Relaxed crystal structures

Ru3Ge3As4 (Im-3m), relaxed in r2SCAN:
{"group": "Im-3m", "cell": {"a": 8.696}, "sites": [["Ru", "12e", 0.3376, 0, 0], ["Ge", "12d", 0.25, 0, 0.5], ["As", "16f", 0.167, 0.167, 0.167]]}

Zr3Ru3As4 (I-43d), relaxed in r2SCAN:
{"group": "I-43d", "cell": {"a": 9.078}, "sites": [["Zr", "12a", 0.375, 0, 0.25], ["Ru", "12b", 0.875, 0, 0.25], ["As", "16c", 0.0623, 0.0623, 0.0623]]}

Mo3As2 (P4/m), relaxed in r2SCAN:
{"group": "P4/m", "cell": {"a": 9.797, "c": 3.273}, "sites": [["Mo", "1a", 0, 0, 0], ["Mo", "1d", 0.5, 0.5, 0.5], ["Mo", "2e", 0, 0.5, 0], ["Mo", "4k", 0.2214, 0.103, 0.5], ["Mo", "4j", 0.3132, 0.3754, 0], ["As", "4j", 0.0895, 0.2588, 0], ["As", "4k", 0.4576, 0.2086, 0.5]]}

TiMo4RuAs4 (P4/m), relaxed in r2SCAN:
{"group": "P4/m", "cell": {"a": 9.715, "c": 3.345}, "sites": [["Ru", "1a", 0, 0, 0], ["Ru", "1d", 0.5, 0.5, 0.5], ["Ti", "2e", 0, 0.5, 0], ["Mo", "4k", 0.2201, 0.1038, 0.5], ["Mo", "4j", 0.3145, 0.3719, 0], ["As", "4j", 0.0876, 0.2547, 0], ["As", "4k", 0.4575, 0.2128, 0.5]]}

Zr2PtAs2 (P63/mmc), relaxed in r2SCAN:
{"group": "P6_3/mmc", "cell": {"a": 4.083, "c": 13.294}, "sites": [["Zr", "4f", "1/3", "2/3", 0.1067], ["Pt", "2b", 0, 0, 0.25], ["As", "2a", 0, 0, 0], ["As", "2d", "1/3", "2/3", 0.75]]}

La3Rh3As4 (I-43d), relaxed in r2SCAN:
{"group": "I-43d", "cell": {"a": 9.542}, "sites": [["La", "12a", 0.375, 0, 0.25], ["Rh", "12b", 0.875, 0, 0.25], ["As", "16c", 0.0753, 0.0753, 0.0753]]}
